Relaxed structures from a DFT study of Cu on Hf's site in HfZrO4 (P21)

They can include metastable forms and reference structures, such as a clean host or a free molecule. Learned potentials proposed many of the starting structures, and made any amorphous part.

A periodic cell (CuHf31O128Zr32, charge -2, atomic moments summing to 1 μB), relaxed in r2SCAN:
192
Lattice="10.1016 -10.1551 -0.0009 -10.1016 -10.1551 0.0009 -10.097 0 -10.5312" pbc="T T T"
Hf -13.961 -15.254 -10.361
Hf -8.933 -15.203 -10.357
Hf -3.872 -10.158 -10.352
Hf -13.987 -10.148 -10.368
Hf -8.925 -10.138 -10.361
Hf -13.97 -5.076 -10.369
Cu -18.85 -10.336 -10.288
Hf -8.915 -5.055 -10.341
O -7.916 -6.908 -9.852
O -7.896 -16.995 -9.831
O -12.949 -11.942 -9.826
O -7.899 -11.942 -9.835
O -2.829 -11.949 -9.834
O -12.951 -6.875 -9.836
O -2.845 -6.883 -9.827
O -7.865 -2.15 -9.79
O -5.241 -13.962 -9.343
O -10.296 -13.923 -9.327
O -15.342 -8.881 -9.334
O -10.298 -8.869 -9.338
O -5.26 -8.885 -9.337
O -10.318 -3.795 -9.317
O -5.229 -3.828 -9.325
O -0.38 -8.765 -9.177
O -5.229 -16.501 -9.121
O -10.26 -16.44 -9.135
O -15.341 -11.424 -9.135
O -10.281 -11.401 -9.133
O -5.237 -11.431 -9.127
O -0.138 -11.396 -9.144
O -5.231 -6.357 -9.123
O -10.292 -6.338 -9.134
O -7.958 -19.615 -8.633
O -12.985 -14.522 -8.605
O -7.936 -14.493 -8.606
O -2.904 -14.538 -8.602
O -7.946 -9.451 -8.605
O -2.95 -9.49 -8.574
O -12.994 -9.441 -8.616
O -7.995 -4.507 -8.537
Zr -8.95 -17.802 -8.117
Zr -13.974 -12.683 -8.063
Zr -8.917 -12.667 -8.064
Zr -3.852 -12.684 -8.071
Zr -13.978 -7.602 -8.067
Zr -8.913 -7.591 -8.072
Zr -3.854 -7.621 -8.068
Zr -8.908 -2.531 -8.079
Zr -16.366 -10.142 -7.753
Zr -1.148 -10.118 -7.763
Zr -11.275 -15.218 -7.728
Zr -6.242 -15.236 -7.738
Zr -11.291 -10.136 -7.74
Zr -6.226 -10.139 -7.734
Zr -11.281 -5.054 -7.735
Zr -6.232 -5.084 -7.724
O -7.22 -17.073 -7.196
O -12.259 -11.983 -7.19
O -7.208 -11.975 -7.185
O -2.144 -12.003 -7.202
O -12.259 -6.903 -7.198
O -7.19 -6.936 -7.193
O -2.164 -6.892 -7.181
O -7.203 -1.826 -7.175
O -4.876 -13.957 -6.678
O -9.917 -13.946 -6.662
O -14.98 -8.88 -6.679
O -9.924 -8.873 -6.696
O -4.874 -8.876 -6.662
O -9.919 -3.801 -6.656
O -4.864 -3.802 -6.664
O 0.209 -8.876 -6.624
O -9.914 -16.487 -6.462
O -4.857 -16.494 -6.463
O -14.949 -11.417 -6.464
O -9.907 -11.41 -6.476
O -4.85 -11.416 -6.468
O 0.194 -11.407 -6.468
O -9.905 -6.337 -6.469
O -4.855 -6.341 -6.455
O -7.254 -14.488 -5.961
O -2.204 -14.488 -5.967
O -12.311 -9.405 -5.978
O -7.249 -9.413 -5.968
O -2.202 -9.396 -5.969
O 2.851 -9.416 -5.968
O -2.198 -4.324 -5.956
O -7.241 -4.335 -5.95
Hf -6.234 -17.765 -5.451
Hf -11.271 -12.677 -5.431
Hf -6.222 -12.683 -5.432
Hf -1.171 -12.681 -5.448
Hf -11.277 -7.604 -5.445
Hf -6.225 -7.614 -5.424
Hf -1.172 -7.606 -5.436
Hf -6.218 -2.53 -5.436
Hf -8.931 -15.219 -5.086
Hf -3.879 -15.225 -5.098
Hf -13.982 -10.143 -5.095
Hf -8.929 -10.144 -5.108
Hf -3.881 -10.142 -5.096
Hf 1.166 -10.141 -5.098
Hf -8.93 -5.066 -5.095
Hf -3.873 -5.071 -5.09
O -2.85 -17.024 -4.574
O -7.902 -11.947 -4.565
O -2.845 -11.938 -4.57
O 2.206 -11.946 -4.562
O -7.902 -6.862 -4.581
O -2.852 -6.87 -4.559
O 2.197 -6.867 -4.568
O -2.849 -1.792 -4.563
O -5.247 -13.955 -4.073
O -0.194 -13.944 -4.065
O -10.29 -8.872 -4.121
O -5.25 -8.875 -4.058
O -0.204 -8.868 -4.051
O 4.847 -8.879 -4.077
O -5.24 -3.798 -4.061
O -0.197 -3.783 -4.05
O -5.226 -16.5 -3.865
O -0.192 -16.485 -3.865
O -10.291 -11.402 -3.881
O -5.235 -11.415 -3.868
O -0.18 -11.408 -3.863
O 4.877 -11.418 -3.859
O -5.231 -6.335 -3.855
O -0.187 -6.325 -3.856
O -2.891 -19.59 -3.351
O -2.89 -14.51 -3.354
O -7.963 -9.45 -3.352
O -7.953 -14.524 -3.329
O 2.154 -14.52 -3.338
O -2.896 -9.439 -3.342
O 2.151 -9.442 -3.344
O -2.89 -4.363 -3.338
Zr -3.858 -17.761 -2.793
Zr -3.875 -12.671 -2.806
Zr 1.183 -12.674 -2.802
Zr -8.926 -12.635 -2.776
Zr -8.94 -7.604 -2.793
Zr -3.878 -7.603 -2.788
Zr 1.177 -7.593 -2.8
Zr -3.849 -2.521 -2.786
Zr -6.239 -15.232 -2.477
Zr -1.189 -15.211 -2.457
Zr -11.259 -10.124 -2.457
Zr -1.188 -10.132 -2.467
Zr 3.866 -10.14 -2.477
Zr -6.236 -5.07 -2.459
Zr -6.279 -10.151 -2.425
Zr -1.178 -5.037 -2.441
O -2.193 -17.005 -1.912
O -7.172 -12.036 -1.931
O -2.155 -11.976 -1.929
O 2.894 -11.981 -1.924
O -7.215 -6.907 -1.931
O -2.161 -6.892 -1.921
O 2.902 -6.936 -1.942
O -2.135 -1.827 -1.912
O -10.074 -8.748 -1.528
O -4.851 -13.977 -1.417
O 0.175 -13.928 -1.4
O -4.873 -8.887 -1.403
O 0.178 -8.864 -1.402
O 5.221 -8.885 -1.412
O -4.867 -3.804 -1.407
O 0.203 -3.772 -1.378
O -4.86 -16.507 -1.196
O 0.2 -16.448 -1.196
O -9.853 -11.353 -1.225
O -4.831 -11.421 -1.209
O 0.195 -11.398 -1.202
O 5.247 -11.422 -1.198
O -4.871 -6.35 -1.19
O 0.2 -6.319 -1.195
O -2.203 -14.467 -0.691
O 2.846 -14.477 -0.703
O -7.26 -9.436 -0.711
O -2.206 -9.403 -0.702
O 2.848 -9.42 -0.705
O 7.868 -9.406 -0.694
O 2.893 -4.431 -0.69
O -2.194 -4.319 -0.693
Hf -1.142 -17.795 -0.166
Hf -6.202 -12.739 -0.181
Hf -1.178 -12.672 -0.172
Hf 3.879 -12.691 -0.169
Hf -6.281 -7.66 -0.176
Hf -1.174 -7.597 -0.172
Hf 3.876 -7.614 -0.175
Hf -1.099 -2.454 -0.162

A periodic cell (CuHf31O128Zr32, atomic moments summing to 0.9 μB), relaxed in r2SCAN:
192
Lattice="10.1016 -10.1551 -0.0009 -10.1016 -10.1551 0.0009 -10.097 0 -10.5312" pbc="T T T"
Hf -13.949 -15.259 -10.367
Hf -8.934 -15.204 -10.36
Hf -13.986 -10.15 -10.364
Hf -8.925 -10.137 -10.363
Hf -3.878 -10.145 -10.36
Hf -13.967 -5.073 -10.373
Hf -8.919 -5.046 -10.354
Cu -18.879 -10.407 -10.221
O -7.915 -17.025 -9.824
O -12.941 -11.935 -9.83
O -7.892 -11.941 -9.837
O -2.809 -11.929 -9.827
O -12.951 -6.871 -9.832
O -7.904 -6.866 -9.843
O -2.844 -6.883 -9.829
O -7.887 -2.015 -9.824
O -5.235 -13.96 -9.344
O -10.294 -13.931 -9.329
O -15.362 -8.889 -9.319
O -10.302 -8.862 -9.345
O -5.257 -8.879 -9.339
O -10.304 -3.763 -9.304
O -5.216 -3.823 -9.337
O -0.072 -11.355 -9.169
O -0.32 -8.803 -9.228
O -10.271 -16.455 -9.132
O -5.242 -16.507 -9.137
O -15.332 -11.436 -9.143
O -10.275 -11.401 -9.13
O -5.224 -11.429 -9.131
O -10.281 -6.318 -9.136
O -5.228 -6.348 -9.124
O -8.007 -19.725 -8.66
O -12.983 -14.523 -8.607
O -7.939 -14.505 -8.609
O -2.899 -14.531 -8.612
O -2.934 -9.466 -8.587
O -13.001 -9.443 -8.616
O -7.942 -9.437 -8.614
O -7.94 -4.378 -8.593
Zr -8.968 -17.784 -8.104
Zr -13.951 -12.692 -8.066
Zr -8.914 -12.669 -8.067
Zr -3.853 -12.684 -8.069
Zr -13.97 -7.601 -8.066
Zr -8.916 -7.592 -8.072
Zr -3.86 -7.608 -8.067
Zr -8.905 -2.534 -8.012
Zr -11.277 -15.212 -7.726
Zr -6.242 -15.231 -7.744
Zr -16.309 -10.165 -7.738
Zr -11.287 -10.135 -7.74
Zr -6.229 -10.139 -7.74
Zr -1.172 -10.098 -7.749
Zr -11.287 -5.055 -7.736
Zr -6.213 -5.072 -7.726
O -7.217 -17.092 -7.216
O -12.252 -11.984 -7.187
O -7.205 -11.976 -7.19
O -2.113 -11.995 -7.229
O -12.26 -6.897 -7.198
O -7.204 -6.903 -7.194
O -2.16 -6.895 -7.18
O -7.184 -1.844 -7.188
O -4.872 -13.959 -6.683
O -9.913 -13.948 -6.664
O -14.968 -8.882 -6.672
O -9.922 -8.873 -6.697
O -4.875 -8.877 -6.669
O -9.915 -3.805 -6.654
O -4.857 -3.8 -6.665
O 0.195 -8.875 -6.637
O -9.907 -16.491 -6.474
O -4.863 -16.496 -6.472
O -14.949 -11.412 -6.471
O -9.906 -11.41 -6.462
O -4.841 -11.417 -6.47
O 0.201 -11.41 -6.471
O -9.905 -6.334 -6.471
O -4.854 -6.336 -6.456
O -7.25 -14.495 -5.97
O -2.204 -14.476 -5.974
O -12.307 -9.403 -5.98
O -7.251 -9.405 -5.97
O -2.202 -9.397 -5.971
O 2.832 -9.415 -6.03
O -7.247 -4.329 -5.962
O -2.194 -4.327 -5.956
Hf -6.232 -17.763 -5.458
Hf -11.265 -12.682 -5.426
Hf -6.216 -12.691 -5.447
Hf -1.172 -12.681 -5.441
Hf -11.274 -7.603 -5.445
Hf -6.226 -7.61 -5.431
Hf -1.177 -7.599 -5.431
Hf -6.21 -2.539 -5.426
Hf -8.929 -15.223 -5.099
Hf -3.877 -15.226 -5.105
Hf -13.971 -10.141 -5.092
Hf -8.927 -10.143 -5.107
Hf -3.885 -10.134 -5.1
Hf 1.163 -10.139 -5.096
Hf -8.924 -5.074 -5.089
Hf -3.869 -5.075 -5.087
O -2.853 -17.022 -4.578
O -7.885 -11.943 -4.565
O -2.847 -11.935 -4.584
O 2.212 -11.939 -4.572
O -7.896 -6.862 -4.573
O -2.857 -6.876 -4.551
O 2.198 -6.871 -4.578
O -2.837 -1.785 -4.557
O -5.242 -13.953 -4.078
O -0.188 -13.942 -4.068
O -10.286 -8.873 -4.121
O -5.256 -8.877 -4.064
O -0.207 -8.869 -4.058
O 4.843 -8.883 -4.087
O -5.233 -3.801 -4.058
O -0.187 -3.787 -4.059
O -5.23 -16.497 -3.872
O -0.194 -16.483 -3.868
O -5.232 -11.414 -3.868
O -0.177 -11.405 -3.87
O 4.886 -11.421 -3.86
O -0.185 -6.327 -3.864
O -10.265 -11.405 -3.844
O -5.229 -6.341 -3.848
O -2.887 -19.58 -3.352
O -2.888 -14.51 -3.361
O 2.163 -9.436 -3.365
O -7.946 -14.523 -3.344
O 2.161 -14.521 -3.337
O -7.96 -9.449 -3.333
O -2.909 -9.443 -3.337
O -2.881 -4.355 -3.34
Zr -3.862 -17.751 -2.797
Zr -8.897 -12.664 -2.796
Zr -3.855 -12.678 -2.815
Zr 1.188 -12.672 -2.803
Zr -8.944 -7.593 -2.795
Zr -3.886 -7.615 -2.783
Zr 1.181 -7.594 -2.805
Zr -3.84 -2.522 -2.789
Zr -6.233 -15.23 -2.481
Zr -1.185 -15.207 -2.462
Zr -6.285 -10.187 -2.467
Zr -11.266 -10.1 -2.465
Zr -1.186 -10.131 -2.472
Zr 3.871 -10.142 -2.477
Zr -6.237 -5.078 -2.456
Zr -1.174 -5.039 -2.454
O -2.194 -17.004 -1.915
O -7.16 -12.048 -1.935
O -2.147 -11.975 -1.934
O 2.901 -11.981 -1.927
O -7.216 -6.938 -1.907
O -2.169 -6.882 -1.923
O 2.894 -6.917 -1.939
O -2.09 -1.827 -1.919
O -10.066 -8.748 -1.528
O -4.849 -13.973 -1.42
O 0.185 -13.928 -1.401
O -4.967 -8.904 -1.393
O 0.17 -8.859 -1.408
O 5.221 -8.88 -1.418
O -4.862 -3.811 -1.411
O 0.199 -3.755 -1.387
O -4.866 -16.5 -1.199
O 0.196 -16.448 -1.198
O -4.82 -11.433 -1.213
O 0.196 -11.393 -1.205
O 5.265 -11.426 -1.203
O -4.869 -6.361 -1.184
O 0.198 -6.309 -1.202
O -9.81 -11.317 -1.141
O -2.199 -14.464 -0.698
O 2.853 -14.489 -0.699
O -2.235 -9.382 -0.718
O 2.841 -9.408 -0.715
O 7.869 -9.401 -0.703
O 2.877 -4.379 -0.701
O -2.19 -4.31 -0.693
O -7.329 -9.538 -0.616
Hf -1.148 -17.788 -0.179
Hf -6.154 -12.733 -0.198
Hf -1.168 -12.672 -0.174
Hf 3.882 -12.691 -0.173
Hf -1.175 -7.589 -0.178
Hf 3.872 -7.61 -0.176
Hf -1.127 -2.48 -0.166
Hf -6.268 -7.628 -0.143

A periodic cell (CuHf31O128Zr32, charge +2, atomic moments summing to 0.9 μB), relaxed in r2SCAN:
192
Lattice="10.1016 -10.1551 -0.0009 -10.1016 -10.1551 0.0009 -10.097 0 -10.5312" pbc="T T T"
Hf -13.966 -15.257 -10.371
Hf -8.93 -15.204 -10.359
Hf -13.985 -10.166 -10.363
Hf -8.928 -10.15 -10.362
Hf -3.894 -10.149 -10.369
Hf -13.969 -5.055 -10.355
Hf -8.933 -5.073 -10.363
O -17.73 -9.409 -10.291
Cu -19.235 -10.504 -10.046
O -7.876 -16.933 -9.767
O -2.87 -11.96 -9.832
O -12.952 -11.94 -9.836
O -7.903 -11.948 -9.832
O -12.946 -6.864 -9.82
O -7.899 -6.864 -9.838
O -2.845 -6.887 -9.836
O -7.995 -1.895 -9.805
O -10.308 -8.884 -9.351
O -10.313 -13.969 -9.321
O -5.249 -13.95 -9.331
O -0.138 -8.973 -9.346
O -15.321 -8.863 -9.315
O -5.252 -8.88 -9.341
O -10.303 -3.813 -9.304
O -5.236 -3.818 -9.34
O -15.348 -11.44 -9.152
O -10.305 -16.537 -9.122
O -5.221 -16.481 -9.125
O -0.24 -11.487 -9.093
O -10.281 -11.424 -9.121
O -5.244 -11.417 -9.127
O -10.283 -6.344 -9.133
O -5.23 -6.348 -9.129
O -7.74 -19.507 -8.839
O -12.998 -14.54 -8.607
O -7.953 -14.49 -8.596
O -2.89 -14.516 -8.613
O -13.001 -9.464 -8.604
O -7.941 -9.443 -8.613
O -2.89 -9.441 -8.612
O -7.927 -4.377 -8.607
Zr -8.944 -17.696 -8.064
Zr -13.937 -12.717 -8.075
Zr -8.919 -12.675 -8.055
Zr -3.88 -12.683 -8.066
Zr -13.934 -7.599 -8.059
Zr -8.919 -7.607 -8.069
Zr -3.864 -7.602 -8.079
Zr -8.887 -2.603 -7.979
Zr -11.291 -15.216 -7.721
Zr -6.252 -15.209 -7.733
Zr -16.173 -10.184 -7.67
Zr -11.279 -10.148 -7.729
Zr -6.236 -10.139 -7.736
Zr -1.214 -10.122 -7.702
Zr -11.289 -5.079 -7.731
Zr -6.209 -5.083 -7.728
O -7.219 -17.047 -7.186
O -12.241 -12.01 -7.19
O -7.215 -11.973 -7.172
O -2.139 -11.976 -7.203
O -12.245 -6.914 -7.187
O -7.206 -6.911 -7.186
O -2.157 -6.909 -7.175
O -7.183 -1.808 -7.196
O -9.92 -13.955 -6.658
O -4.875 -13.967 -6.679
O -9.911 -8.886 -6.692
O -4.861 -8.887 -6.684
O 0.206 -8.877 -6.707
O -4.864 -3.807 -6.664
O -14.919 -8.879 -6.635
O -9.929 -3.831 -6.646
O -9.897 -16.488 -6.474
O -4.863 -16.502 -6.473
O -14.92 -11.424 -6.468
O -4.845 -11.427 -6.475
O 0.207 -11.426 -6.466
O -9.897 -6.349 -6.462
O -4.854 -6.342 -6.457
O -9.898 -11.415 -6.428
O 2.819 -9.397 -6.11
O -7.256 -14.481 -5.967
O -2.209 -14.484 -5.972
O -12.285 -9.423 -5.964
O -2.183 -9.403 -5.956
O -7.27 -4.311 -5.979
O -2.2 -4.345 -5.958
O -7.244 -9.41 -5.938
Hf -6.217 -12.708 -5.453
Hf -6.223 -17.76 -5.44
Hf -11.267 -12.695 -5.421
Hf -1.163 -12.701 -5.428
Hf -11.259 -7.621 -5.433
Hf -6.224 -7.614 -5.437
Hf -1.172 -7.594 -5.429
Hf -6.213 -2.554 -5.423
Hf -8.927 -15.218 -5.09
Hf -3.874 -15.243 -5.102
Hf -8.915 -10.157 -5.082
Hf -3.86 -10.155 -5.127
Hf 1.181 -10.153 -5.107
Hf -13.944 -10.144 -5.064
Hf -8.927 -5.09 -5.08
Hf -3.872 -5.093 -5.08
O -2.849 -17.038 -4.573
O -2.827 -11.95 -4.574
O 2.217 -11.94 -4.576
O 2.207 -6.862 -4.569
O -7.839 -11.915 -4.506
O -7.88 -6.863 -4.548
O -2.857 -6.898 -4.54
O -2.83 -1.786 -4.549
O -5.239 -13.968 -4.073
O -0.189 -13.955 -4.057
O -10.259 -8.889 -4.117
O -5.231 -8.904 -4.101
O -0.198 -8.882 -4.087
O 4.84 -8.891 -4.079
O -5.25 -3.823 -4.062
O -0.19 -3.799 -4.057
O -5.234 -16.505 -3.87
O -0.193 -16.496 -3.859
O -5.187 -11.456 -3.898
O -0.168 -11.412 -3.868
O 4.879 -11.431 -3.869
O -0.18 -6.342 -3.873
O -10.244 -11.424 -3.815
O -5.229 -6.37 -3.832
O 2.176 -9.431 -3.393
O -2.889 -19.58 -3.343
O -7.937 -14.495 -3.346
O -2.89 -14.536 -3.347
O 2.161 -14.527 -3.334
O -2.931 -9.471 -3.326
O -2.892 -4.37 -3.345
O -7.927 -9.44 -3.224
Zr -3.868 -17.753 -2.796
Zr -8.906 -12.682 -2.765
Zr -3.822 -12.721 -2.798
Zr 1.183 -12.678 -2.796
Zr -8.937 -7.592 -2.778
Zr -3.882 -7.643 -2.776
Zr 1.184 -7.61 -2.805
Zr -3.867 -2.54 -2.796
Zr -6.189 -10.25 -2.615
Zr -6.237 -15.233 -2.48
Zr -11.279 -10.124 -2.464
Zr -1.186 -10.146 -2.48
Zr 3.869 -10.147 -2.477
Zr -6.247 -5.086 -2.458
Zr -1.182 -5.072 -2.48
Zr -1.178 -15.222 -2.45
O -2.185 -17.026 -1.902
O -2.143 -11.982 -1.927
O 2.889 -11.979 -1.926
O -2.172 -6.907 -1.932
O 2.88 -6.901 -1.929
O -2.141 -1.856 -1.921
O -7.235 -11.91 -1.85
O -7.229 -6.941 -1.833
O -10.064 -8.776 -1.54
O -4.894 -13.957 -1.409
O 0.182 -13.937 -1.394
O -5.154 -8.912 -1.378
O 0.154 -8.878 -1.421
O 5.217 -8.882 -1.415
O -4.877 -3.817 -1.405
O 0.17 -3.791 -1.4
O -4.873 -16.496 -1.203
O 0.189 -16.465 -1.179
O -4.841 -11.433 -1.229
O 0.188 -11.403 -1.2
O 5.248 -11.424 -1.206
O -4.839 -6.354 -1.176
O 0.188 -6.333 -1.207
O 0.135 -1.23 -1.12
O -2.221 -14.458 -0.707
O 2.848 -14.488 -0.696
O -2.283 -9.366 -0.738
O 2.828 -9.404 -0.725
O 7.866 -9.416 -0.702
O -2.203 -4.355 -0.708
O 2.83 -4.315 -0.716
Hf -1.16 -17.819 -0.2
Hf -6.214 -12.712 -0.182
Hf -1.168 -12.685 -0.167
Hf 3.869 -12.686 -0.172
Hf -1.18 -7.603 -0.18
Hf 3.865 -7.617 -0.177
Hf -1.226 -2.577 -0.168
Hf -6.194 -7.499 -0.082

A periodic cell (CuHf31O128Zr32, charge -3), relaxed in r2SCAN:
192
Lattice="10.1016 -10.1551 -0.0009 -10.1016 -10.1551 0.0009 -10.097 0 -10.5312" pbc="T T T"
Hf -13.952 -15.257 -10.362
Hf -8.923 -15.201 -10.361
Hf -3.863 -10.169 -10.357
Hf -13.979 -10.139 -10.378
Hf -8.919 -10.139 -10.367
Hf -13.959 -5.063 -10.365
Cu -18.276 -10.557 -10.315
Hf -8.905 -5.054 -10.343
O -7.906 -6.921 -9.857
O -7.959 -2.278 -9.859
O -7.86 -16.952 -9.822
O -2.857 -11.973 -9.846
O -12.951 -11.945 -9.834
O -7.901 -11.941 -9.842
O -12.937 -6.871 -9.842
O -2.833 -6.887 -9.83
O -15.323 -8.867 -9.354
O -5.242 -13.956 -9.35
O -10.29 -13.92 -9.332
O -10.289 -8.876 -9.341
O -5.252 -8.885 -9.341
O -10.328 -3.843 -9.323
O -5.232 -3.829 -9.329
O -0.376 -8.761 -9.153
O -5.205 -16.484 -9.113
O -10.248 -16.434 -9.146
O -0.255 -11.499 -9.078
O -15.35 -11.431 -9.15
O -10.282 -11.402 -9.142
O -5.245 -11.426 -9.131
O -10.282 -6.357 -9.136
O -5.219 -6.36 -9.128
O -7.88 -19.509 -8.555
O -12.98 -14.522 -8.608
O -7.929 -14.478 -8.607
O -2.903 -14.541 -8.596
O -7.943 -9.456 -8.608
O -2.948 -9.505 -8.576
O -12.989 -9.444 -8.62
O -7.998 -4.532 -8.53
Zr -8.925 -17.805 -8.121
Zr -13.974 -12.681 -8.073
Zr -8.913 -12.662 -8.07
Zr -3.851 -12.679 -8.076
Zr -13.968 -7.599 -8.073
Zr -8.903 -7.594 -8.077
Zr -3.837 -7.629 -8.075
Zr -8.951 -2.538 -8.083
Zr -16.353 -10.128 -7.753
Zr -1.125 -10.132 -7.779
Zr -11.263 -15.222 -7.736
Zr -6.24 -15.229 -7.736
Zr -11.285 -10.134 -7.748
Zr -6.219 -10.135 -7.737
Zr -11.279 -5.067 -7.744
Zr -6.228 -5.089 -7.733
O -7.211 -17.037 -7.167
O -12.257 -11.981 -7.199
O -7.206 -11.969 -7.189
O -2.179 -12.006 -7.166
O -12.248 -6.916 -7.202
O -7.177 -6.944 -7.2
O -2.155 -6.891 -7.188
O -7.214 -1.821 -7.211
O -4.873 -13.954 -6.674
O -9.912 -13.945 -6.667
O -14.962 -8.871 -6.678
O -9.916 -8.876 -6.702
O -4.864 -8.874 -6.663
O -9.925 -3.805 -6.66
O -4.864 -3.801 -6.677
O 0.233 -8.877 -6.611
O -9.913 -16.483 -6.46
O -4.841 -16.492 -6.461
O -14.942 -11.421 -6.47
O -9.903 -11.41 -6.495
O -4.853 -11.409 -6.471
O 0.191 -11.408 -6.456
O -9.896 -6.34 -6.468
O -4.846 -6.339 -6.462
O -7.251 -14.479 -5.956
O -2.196 -14.499 -5.965
O -12.3 -9.412 -5.978
O -7.239 -9.409 -5.975
O -2.193 -9.393 -5.975
O -7.241 -4.333 -5.96
O -2.195 -4.323 -5.966
O 2.883 -9.427 -5.928
Hf -6.222 -2.524 -5.457
Hf -6.224 -17.766 -5.447
Hf -11.268 -12.677 -5.443
Hf -6.222 -12.676 -5.434
Hf -1.174 -12.681 -5.448
Hf -11.262 -7.611 -5.442
Hf -6.216 -7.61 -5.431
Hf -1.159 -7.611 -5.444
Hf -8.927 -15.221 -5.087
Hf -3.871 -15.225 -5.096
Hf -13.976 -10.144 -5.095
Hf -8.921 -10.147 -5.118
Hf -3.865 -10.141 -5.105
Hf 1.176 -10.137 -5.101
Hf -8.924 -5.071 -5.093
Hf -3.869 -5.064 -5.1
O -2.833 -17.024 -4.573
O -7.907 -11.951 -4.578
O 2.206 -11.953 -4.576
O -2.839 -11.937 -4.561
O -7.89 -6.861 -4.586
O -2.839 -6.864 -4.571
O 2.205 -6.87 -4.565
O -2.851 -1.798 -4.576
O -5.243 -13.953 -4.073
O -0.194 -13.951 -4.069
O -10.272 -8.876 -4.131
O -5.239 -8.87 -4.061
O 4.861 -8.875 -4.07
O -5.242 -3.79 -4.08
O -0.199 -3.785 -4.053
O -0.197 -8.867 -4.048
O -5.214 -16.5 -3.866
O -0.173 -16.495 -3.856
O -10.301 -11.403 -3.923
O -5.223 -11.413 -3.884
O -0.176 -11.41 -3.862
O 4.873 -11.411 -3.868
O -5.222 -6.327 -3.866
O -0.178 -6.329 -3.856
O -2.882 -19.596 -3.356
O -2.885 -14.508 -3.35
O 2.159 -14.507 -3.351
O -7.947 -9.457 -3.373
O -2.879 -9.435 -3.353
O -7.954 -14.547 -3.328
O 2.149 -9.447 -3.335
O -2.892 -4.37 -3.341
Zr -3.841 -17.766 -2.792
Zr -3.875 -12.667 -2.808
Zr 1.186 -12.674 -2.808
Zr -8.941 -12.636 -2.778
Zr -8.915 -7.621 -2.78
Zr -3.859 -7.59 -2.802
Zr 1.184 -7.594 -2.799
Zr -3.854 -2.517 -2.796
Zr -6.236 -15.233 -2.481
Zr -1.181 -15.223 -2.457
Zr -11.238 -10.15 -2.45
Zr -1.179 -10.132 -2.47
Zr 3.872 -10.134 -2.477
Zr -6.229 -5.046 -2.473
Zr -6.248 -10.127 -2.432
Zr -1.173 -5.044 -2.443
O -7.157 -12.057 -1.965
O 2.918 -6.949 -1.952
O -2.185 -17.005 -1.909
O -2.156 -11.973 -1.929
O 2.892 -11.976 -1.934
O -2.141 -6.904 -1.927
O -7.206 -6.843 -1.946
O -2.184 -1.826 -1.904
O -10.077 -8.752 -1.543
O -4.85 -13.965 -1.413
O 0.176 -13.931 -1.408
O -4.799 -8.871 -1.413
O 0.191 -8.87 -1.403
O 5.232 -8.881 -1.413
O -4.862 -3.789 -1.41
O 0.214 -3.806 -1.378
O -9.913 -11.431 -1.308
O -4.848 -16.503 -1.2
O 0.214 -16.455 -1.193
O -4.836 -11.406 -1.22
O 0.199 -11.403 -1.205
O 5.234 -11.412 -1.205
O -4.847 -6.324 -1.207
O 0.212 -6.332 -1.195
O -7.205 -9.271 -0.821
O -2.198 -14.467 -0.694
O 2.85 -14.457 -0.714
O -2.18 -9.417 -0.696
O 2.858 -9.422 -0.702
O 7.876 -9.414 -0.692
O 2.918 -4.463 -0.692
O -2.187 -4.334 -0.7
Hf -1.117 -17.82 -0.161
Hf -6.206 -12.743 -0.198
Hf -1.175 -12.672 -0.177
Hf 3.88 -12.682 -0.173
Hf -6.248 -7.608 -0.194
Hf -1.16 -7.601 -0.171
Hf 3.886 -7.614 -0.181
Hf -1.089 -2.46 -0.163
